Relaxed crystal structures

CuGaO2 (P-6m2), relaxed in r2SCAN+U:
{"group": "P-6m2", "cell": {"a": 3.422, "c": 4.092}, "sites": [["Cu", "1a", 0, 0, 0], ["Ga", "1d", "1/3", "2/3", 0.5], ["O", "1c", "1/3", "2/3", 0], ["O", "1f", "2/3", "1/3", 0.5]]}

CuCoO2 (I213), relaxed in r2SCAN+U:
{"group": "I2_13", "cell": {"a": 9.219}, "sites": [["Co", "12b", 0.2485, 0, 0.25], ["Cu", "12b", 0.8371, 0, 0.25], ["O", "24c", 0.3486, 0.1269, 0.1321]]}
